Relaxed structures: amorphous B45Si30Y25 oxide

A learned potential made each cell by melting and quenching, and DFT then relaxed it at 0 K.

A cell of the glass, with its volume free (B17O61Si11Y9), relaxed in r2SCAN+rVV10:
98
Lattice="10.8288 0 0 0 10.8288 0 0 0 10.8288" pbc="T T T"
Si 3.065 0.401 0.024
O 3.666 4.062 0.19
O 0.733 4.993 0.31
Y 5.662 2.865 0.4
B 10.691 3.944 0.543
B 6.671 6.062 0.531
B 10.207 10.561 0.867
Si 7.564 0.133 1.099
O 6.552 4.832 1.107
Si 5.809 8.573 1.1
O 0.334 9.599 1.204
O 4.241 8.571 1.41
O 2.62 0.013 1.547
O 6.437 7.095 1.535
O 7.182 1.622 1.645
O 9.04 10.464 1.712
O 10.289 3.509 1.752
O 6.577 9.831 1.754
O 3.545 6.347 1.985
Si 1.638 9.71 2.151
B 3.602 7.731 2.401
O 5.125 3.278 2.631
O 2.267 8.294 2.627
B 10.625 4.344 2.807
O 10.092 5.612 2.833
Y 5.343 5.526 3.004
B 10.697 6.583 3.591
O 4.501 7.688 3.641
O 1.03 10.21 3.603
O 0.77 3.951 3.695
O 10.372 7.856 3.737
Y 7.09 2.343 3.75
B 4.519 2.909 3.827
Y 9.451 9.808 4.044
B 1.092 0.679 4.186
O 10.59 1.16 4.181
O 9.126 3.082 4.349
O 1.047 6.207 4.307
O 7.618 0.344 4.432
O 3.681 3.843 4.385
O 5.045 1.834 4.452
O 2.166 1.23 4.619
O 6.552 4.558 4.644
B 1.262 4.868 4.601
O 7.628 8.824 4.605
B 6.954 9.977 4.683
B 10.118 2.238 4.872
Si 4.666 8.6 4.994
O 5.594 9.97 5.005
Y 1.392 8.273 5.28
O 3.269 9.323 5.27
B 2.985 3.623 5.639
O 1.946 4.555 5.716
B 9.312 3.695 5.841
O 9.825 5.022 5.756
Y 3.844 0.713 5.976
O 5.262 7.503 6.014
O 10.652 9.685 5.991
O 10.314 2.65 6.138
Si 6.84 4.629 6.245
O 3.297 2.735 6.541
O 8.092 3.615 6.543
O 7.005 6.136 6.828
B 10.285 5.557 6.915
O 10.699 6.856 6.896
B 6.154 7.194 7.01
O 5.679 3.943 7.135
O 5.827 1.215 7.441
O 2.045 8.032 7.359
Si 10.736 10.191 7.555
O 1.459 10.768 7.73
O 9.566 0.39 7.867
O 3.793 10.399 7.947
Si 5.745 2.673 8.129
O 10.351 4.806 8.059
Si 0.728 7.587 8.119
O 6.159 7.929 8.17
B 2.542 10.334 8.474
O 10.668 8.872 8.562
Y 5.764 10.348 8.949
O 4.381 2.774 9.044
O 1.945 4.103 9.036
O 6.891 2.754 9.313
O 0.968 6.486 9.307
Y 9.006 1.715 9.361
Si 0.487 4.812 9.385
B 5.836 7.337 9.522
O 4.53 6.839 9.658
Si 3.017 3.173 9.816
O 2.45 10.092 9.851
O 10.284 3.519 10.118
O 6.824 6.374 10.063
O 7.528 0.198 10.313
O 6.009 8.638 10.334
O 2.359 1.825 10.419
O 4.675 0.602 10.709
Y 2.935 6.139 10.73
O 10.269 0.667 10.78

A cell of the glass, with its volume free (B16O61Si11Y10), relaxed in r2SCAN+rVV10:
98
Lattice="11.209 0 0 0 11.209 0 0 0 11.209" pbc="T T T"
O 2.098 1.798 0.042
Si 8.972 5.153 0.122
Si 8.75 8.072 0.292
O 7.433 4.789 0.459
O 10.031 4.06 0.601
O 9.792 9.219 0.587
O 1.316 9.371 0.577
O 0.414 0.321 0.778
B 1.024 1.578 0.813
O 9.256 6.592 0.832
O 7.293 8.328 1.002
O 6.734 1.736 1.157
O 4.928 10.508 1.408
O 0.594 2.509 1.688
Si 10.394 3.268 1.976
B 4.238 0.169 2.107
B 6.008 2.039 2.223
Y 10.933 9.78 2.354
O 9.27 2.289 2.48
O 2.936 11.169 2.518
O 4.829 1.381 2.585
O 5.848 5.463 2.949
O 2.418 6.445 2.894
O 6.391 3.049 3.114
O 10.686 4.38 3.132
Y 7.138 7.238 3.128
B 1.439 7.156 3.168
B 5.567 4.231 3.329
O 9.151 8.618 3.328
O 9.207 10.948 3.372
O 0.469 7.921 3.49
B 2.227 0.227 3.655
B 8.571 9.802 3.668
O 5.195 8.04 3.835
O 1.158 10.721 4.038
O 4.444 3.962 4.066
O 7.293 9.672 4.224
Y 8.783 1.619 4.385
O 2.652 1.304 4.484
B 10.507 4.365 4.48
Y 4.041 6.152 4.531
B 4.497 8.994 4.491
B 6.368 10.651 4.537
O 8.297 6.38 4.598
O 5.033 10.324 4.648
O 6.73 0.745 4.707
Y 4.828 1.995 4.824
O 3.291 8.691 5.026
O 11.103 5.456 5.104
O 9.894 3.405 5.236
Y 9.864 7.484 5.239
B 2.05 1.353 5.777
O 10.24 9.706 5.771
O 2.502 5.392 5.889
O 5.532 5.925 6.033
Y 1.508 9.364 6.101
O 1.294 2.338 6.182
Si 1.047 5.802 6.246
O 9.81 0.862 6.318
O 0.713 7.379 6.363
B 10.319 10.818 6.549
O 2.472 0.272 6.589
O 4.569 1.81 6.886
Y 10.792 2.773 7.289
Si 5.594 6.409 7.525
Si 3.755 0.663 7.611
O 0.311 5.177 7.636
O 5.241 8.017 7.604
O 0.013 10.596 7.634
O 9.664 6.751 7.713
O 4.604 10.518 7.803
O 2.616 8.751 7.974
O 7.096 6.294 8.175
B 10.951 6.367 8.266
Si 4.183 9.019 8.288
O 4.587 5.587 8.489
B 0.235 0.13 8.812
O 11.12 1.414 8.912
Si 8.489 6.61 8.858
O 3.033 1.137 8.962
O 0.279 7.002 9.27
O 3.185 3.687 9.701
O 9.042 5.318 9.707
O 0.831 10.523 9.787
Si 3.959 5.121 9.907
O 8.372 7.881 9.881
O 4.263 8.911 9.912
Y 1.993 8.019 10.075
O 6.684 0.266 10.163
Si 3.239 2.162 10.193
O 6.754 3.069 10.157
O 3.001 6.228 10.512
Si 6.246 1.65 10.79
O 4.626 1.792 10.919
B 6.462 4.232 10.873
O 5.247 4.82 10.886
Y 5.967 9.647 11.033
B 0.877 10.479 11.155

A cell of the glass, with its volume free (B17O61Si11Y9), relaxed in r2SCAN+rVV10:
98
Lattice="10.9053 0 0 0 10.9053 0 0 0 10.9053" pbc="T T T"
O 5.202 9.913 0.227
Si 6.226 0.254 0.275
O 7.705 10.48 0.349
O 9.679 1.302 0.398
O 9.137 4.081 0.364
O 5.162 5.713 0.437
O 9.926 9.497 0.403
Si 2.492 0.536 0.69
O 0.837 4.556 0.776
Si 3.817 4.909 0.929
Y 7.561 5.549 1.054
O 9.261 6.953 1.274
B 4.337 9.615 1.259
Y 10.609 2.756 1.543
O 5.969 1.178 1.599
O 1.761 1.68 1.611
B 1.333 5.523 1.595
O 2.684 5.852 1.567
O 3.445 10.544 1.699
O 6.68 7.552 1.818
O 4.372 8.391 1.851
O 4.254 3.808 2.031
Y 8.443 9.022 2.209
B 5.407 7.601 2.267
O 6.572 4.273 2.524
O 0.59 6.223 2.493
Si 9.934 6.61 2.704
B 5.372 3.93 2.972
Si 6.137 0.619 3.146
O 6.688 10.052 3.107
O 8.998 5.282 3.183
O 5.009 6.708 3.282
Y 2.77 2.669 3.54
O 9.472 10.59 3.541
O 9.261 2.594 3.572
O 0.602 3.089 3.568
O 9.599 7.795 3.692
O 7.087 1.693 3.92
O 4.714 0.82 3.952
B 7.979 2.653 4.096
O 4.934 3.608 4.212
B 10.464 2.736 4.353
Si 8.314 5.22 4.675
B 9.093 10.789 4.721
Si 5.579 6.801 4.771
O 7.054 6.191 4.881
O 2.403 1.003 4.966
O 7.718 3.691 5.004
O 5.521 8.329 5.315
Si 3.942 0.664 5.394
O 2.343 3.912 5.437
O 0.874 5.875 5.464
O 10.483 2.462 5.66
O 9.46 5.443 5.743
O 4.573 5.937 5.77
O 8.697 0.184 5.885
B 1.396 4.719 6.015
B 4.459 8.822 6.028
B 10.576 6.169 6.099
O 4.158 10.13 6.07
Y 5.475 3.694 6.361
O 4.229 1.844 6.464
B 3.832 6.585 6.745
Y 1.665 2.148 6.804
O 3.679 7.943 6.756
O 0.846 4.298 7.217
O 10.511 6.984 7.172
Y 9.129 1.834 7.323
O 6.971 2.391 7.582
O 0.172 0.755 7.663
O 6.412 5.24 7.67
O 3.271 5.85 7.746
O 8.282 6.7 7.987
B 9.627 6.776 8.239
B 7.138 6.073 8.394
B 10.584 10.614 8.382
O 0.148 9.387 8.504
O 2.099 2.74 8.867
O 4.832 3.042 8.92
O 9.317 0.066 9.041
O 9.556 3.358 9.026
B 3.168 6.509 8.989
Si 6.364 2.487 9.069
Y 0.623 4.722 9.354
O 10.196 6.528 9.446
O 4.394 6.971 9.46
O 2.009 6.625 9.63
Si 3.426 2.742 9.738
O 6.267 1.061 9.794
O 6.714 6.381 9.763
O 7.3 3.455 10
B 8.712 3.573 10.079
B 5.391 6.381 10.131
Y 0.656 8.468 10.277
O 3.247 4.156 10.545
O 3.557 1.432 10.657
Si 9.231 10.818 10.697
O 1.667 10.365 10.758

A cell of the glass, with its volume free (B17O63Si12Y9), relaxed in r2SCAN+rVV10:
101
Lattice="10.7692 0 0 0 10.7692 0 0 0 10.7692" pbc="T T T"
O 6.212 6.738 0.458
O 5.584 3.149 0.64
B 2.931 1.09 0.651
O 2.016 8.402 0.682
O 9.79 5.297 0.805
B 6.618 10.428 0.777
O 2.781 5.613 0.934
O 3.364 10.586 0.915
O 8.775 7.654 1.126
O 6.181 9.155 1.076
O 1.949 1.682 1.415
Y 10.526 3.206 1.435
O 8.32 3.159 1.833
Si 9.822 6.592 1.786
O 7.001 0.445 1.862
B 5.346 3.077 1.926
B 2.471 4.964 2.118
O 1.454 4.15 2.311
O 0.524 7.043 2.254
Si 1.7 8.178 2.268
O 4.294 2.385 2.474
Y 7.015 7.554 2.505
B 1.677 1.658 2.776
B 7.64 3.675 2.843
O 6.223 3.682 2.859
O 3.125 7.622 2.926
O 1.202 9.496 3.007
O 0.382 1.644 3.146
B 7.191 0.139 3.181
O 3.394 5.259 3.158
O 8.896 6.351 3.161
B 3.941 6.537 3.156
O 5.277 6.592 3.488
O 6.966 9.635 3.738
O 2.63 1.525 3.823
B 3.897 2.156 3.778
O 7.59 1.161 3.967
O 8.086 4.282 3.992
B 8.855 5.513 4.37
O 4.657 9.695 4.748
Y 0.737 10.707 4.67
B 8.675 1.021 4.838
Y 5.866 4.678 4.825
O 4.628 2.508 4.864
O 10.157 5.231 4.9
O 9.422 10.7 4.919
O 0.966 7.443 5.193
O 7.895 6.177 5.272
Si 6.187 9.515 5.263
B 2.202 7.931 5.526
O 2.441 9.284 5.458
O 8.868 2.173 5.56
B 3.68 9.943 5.689
Si 0.507 5.959 5.786
O 6.316 8.003 5.795
O 1.919 5.112 5.896
O 3.221 7.126 5.95
B 3.127 5.742 6.068
O 4.3 5.103 6.34
O 6.617 10.628 6.348
O 0.329 2.067 6.408
B 9.809 2.566 6.445
Si 7.648 7.271 6.495
O 3.828 0.03 6.68
O 6.653 3.703 6.7
Y 5.25 1.662 6.857
O 8.617 8.472 6.85
O 10.75 6.181 7.294
O 1.171 10.682 7.333
O 9.369 3.391 7.446
Si 1.178 1.506 7.699
O 2.637 2.186 7.765
Si 7.773 3.275 7.821
O 7.217 6.35 7.755
O 1.212 8.401 7.905
O 7.346 1.751 8.23
B 1.534 9.672 8.229
Y 5.457 5.144 8.281
Y 7.915 10.019 8.26
O 4.775 3.065 8.626
Si 0.366 7.153 8.55
O 9.65 0.115 9.075
O 0.531 1.819 9.132
Si 3.283 2.779 9.167
O 7.533 4.157 9.202
O 3.934 6.06 9.346
O 9.819 7.619 9.285
O 6.903 8.373 9.382
O 2.212 10.009 9.362
B 10.136 1.22 9.634
O 1.307 6.328 9.569
O 2.386 3.982 9.717
Y 8.246 6.438 9.939
Si 2.618 5.563 10.093
O 4.324 8.627 10.145
O 6.733 0.16 10.321
O 3.37 1.63 10.271
Si 5.813 8.154 10.528
Y 7.356 2.284 10.597
Si 2.99 9.379 10.647
O 9.571 1.913 10.673

A cell of the glass, with its volume free (B17O61Si11Y9), relaxed in r2SCAN+rVV10:
98
Lattice="10.6332 0 0 0 10.6332 0 0 0 10.6332" pbc="T T T"
O 0.342 2.216 0.022
Si 7.722 10.411 0.185
B 5.59 3.616 0.307
O 1.775 5.852 0.313
O 6.57 6.998 0.307
Y 8.649 2.592 0.426
O 6.925 3.83 0.372
B 9.478 8.621 0.398
O 0.158 9.2 0.395
O 9.572 4.786 0.624
O 7.158 0.963 1.146
O 1.439 0.323 1.164
O 8.562 9.382 1.2
O 4.834 3.163 1.396
B 0.719 9.802 1.537
Si 0.66 1.719 1.57
B 9.868 5.348 1.874
O 5.207 5.455 1.859
Si 6.197 6.701 1.911
O 10.275 6.59 2.046
O 9.829 1.396 2.154
O 1.382 3.011 2.218
B 4.805 4.219 2.452
O 5.412 8.012 2.462
O 3.863 0.477 2.844
Y 5.795 1.434 2.849
O 7.531 6.521 2.797
O 0.46 9.446 2.78
O 9.87 4.367 2.908
O 3.57 4.321 3.181
O 5.825 3.677 3.44
Y 8.805 10.351 3.426
Si 0.679 3.879 3.453
O 6.579 10.046 3.582
Y 0.494 7.469 3.799
O 1.47 5.225 3.886
O 3.14 7.055 3.926
Si 5.772 8.698 3.893
B 3.422 0.848 4.028
O 8.964 8.166 3.962
B 7.978 7.141 4.069
O 2.095 1.055 4.34
O 7.587 1.66 4.345
Si 3.19 5.44 4.306
B 5.831 4.313 4.635
O 0.568 2.811 4.667
O 6.723 7.694 4.789
B 3.25 8.177 4.769
O 4.417 8.896 4.794
O 4.455 1.288 4.934
O 5.027 5.39 4.909
O 8.394 6.024 4.997
B 1.631 2.076 5.123
O 9.758 10.622 5.428
O 2.16 8.501 5.492
O 6.699 3.867 5.631
Si 7.262 2.294 5.774
O 2.768 5.387 5.938
O 0.063 6.941 5.954
B 4.835 1.073 6.245
Si 9.475 5.937 6.222
O 2.267 2.401 6.28
O 10.029 4.426 6.469
O 6.08 1.499 6.605
Y 6.533 6.188 6.621
B 9.918 10.129 6.551
O 8.491 2.309 6.835
O 4.061 0.397 7.141
Si 3.169 5.054 7.437
Y 1.277 7.982 7.434
Si 9.646 3.223 7.475
O 4.663 4.474 7.496
O 8.595 6.327 7.494
B 1.816 2.572 7.598
O 10.22 9.622 7.68
O 0.347 2.277 7.765
B 2.941 0.41 7.896
O 2.11 3.993 8.113
O 3.277 6.548 8.209
O 2.185 9.953 8.171
O 6.727 4.723 8.431
O 6.439 7.48 8.361
O 2.436 1.592 8.504
B 5.492 4.278 8.616
O 9.324 3.758 8.979
O 0.49 6.308 8.982
B 3.352 7.454 9.324
Y 0.498 0.356 9.383
Y 8.28 5.826 9.616
O 4.897 3.777 9.743
O 2.095 7.869 9.72
Si 6.04 8.06 9.774
O 8.84 0.547 9.901
O 4.41 8.029 9.868
Y 0.806 4.249 9.975
B 1.352 6.684 9.993
O 9.092 7.788 10.119
O 6.547 9.571 10.091

A cell of the glass, with its volume free (B16O61Si11Y10), relaxed in r2SCAN+rVV10:
98
Lattice="10.6396 0 0 0 10.6396 0 0 0 10.6396" pbc="T T T"
Y 5.754 8.75 0.03
O 7.962 9.401 0.03
B 6.673 6.009 0.399
O 4.366 10.522 0.397
O 2.061 9.829 0.546
O 7.691 1.556 0.607
O 0.094 8.228 0.709
O 6.881 4.721 0.776
O 0.614 5.582 0.821
O 4.202 2.73 0.873
O 1.841 3.222 0.899
O 6.456 6.972 1.332
B 7.982 9.952 1.283
B 3.01 2.671 1.452
Y 5.714 1.377 1.631
Si 0.049 6.882 1.642
Si 1.211 4.393 1.839
O 6.696 9.892 1.94
O 9.067 10.475 1.929
O 9.119 6.635 2.046
B 6.661 4.389 2.093
Y 9.339 2.165 2.157
O 0.694 1.153 2.624
O 7.031 3.176 2.586
O 2.534 4.925 2.618
O 2.895 2.023 2.706
O 0.002 3.886 2.763
B 6.122 6.699 2.754
Y 0.32 9.623 2.781
O 6.036 5.248 2.963
O 0.848 7.311 2.951
O 4.965 7.534 2.959
B 1.723 1.665 3.338
Si 8.717 6.949 3.601
O 7.123 7.23 3.668
O 5.744 1.133 3.834
B 3.918 7.653 3.81
O 9.298 8.438 3.992
O 3.698 8.976 4.12
Si 2.902 5.049 4.209
Y 5.92 9.642 4.154
O 3.278 6.654 4.444
O 9.245 2.281 4.458
Y 5.956 3.191 4.619
O 9.481 6.04 4.645
O 1.37 9.328 4.63
O 9.706 10.638 4.631
O 1.604 1.823 4.727
O 4.056 4.067 4.686
O 1.539 5.008 5.039
B 2.668 9.451 5.123
B 9.449 1.202 5.213
Y 10.214 4.15 5.428
Si 9.018 9.329 5.36
O 3.135 0.135 5.478
Y 0.77 7.183 5.512
O 7.812 4.153 5.63
O 7.475 9.615 5.65
B 2.277 1.148 5.727
O 2.717 8.509 6.311
O 5.112 8.579 6.472
O 9.328 1.082 6.591
O 9.791 8.676 6.594
B 7.311 4.304 6.838
B 3.867 8.104 6.886
O 2.018 1.537 7.021
O 6.045 3.698 7.012
O 0.145 5.708 7.048
O 6.92 7.202 7.236
B 6.168 8.357 7.394
O 9.996 3.143 7.567
B 9.382 1.96 7.653
O 7.913 4.923 7.928
O 3.85 7.197 7.904
O 4.452 1.96 8.072
Si 2.853 1.801 8.367
Si 5.395 3.22 8.441
Si 7.676 6.443 8.47
O 6.39 9.132 8.478
Y 8.811 9.431 8.582
O 8.668 1.442 8.741
O 2.299 3.279 8.842
Y 10.482 4.953 8.924
O 4.435 4.405 9.002
O 9.059 7.039 8.989
B 3.073 4.382 9.087
O 2.381 5.539 9.329
Si 3.043 7.071 9.32
O 1.693 7.977 9.254
O 6.618 2.896 9.396
O 0.008 10.005 9.396
O 2.666 0.686 9.502
O 6.629 6.439 9.738
Si 8.088 2.433 9.957
Si 0.956 9.056 10.21
O 9.246 3.463 10.38
O 3.996 7.487 10.498
B 3.086 10.591 10.595
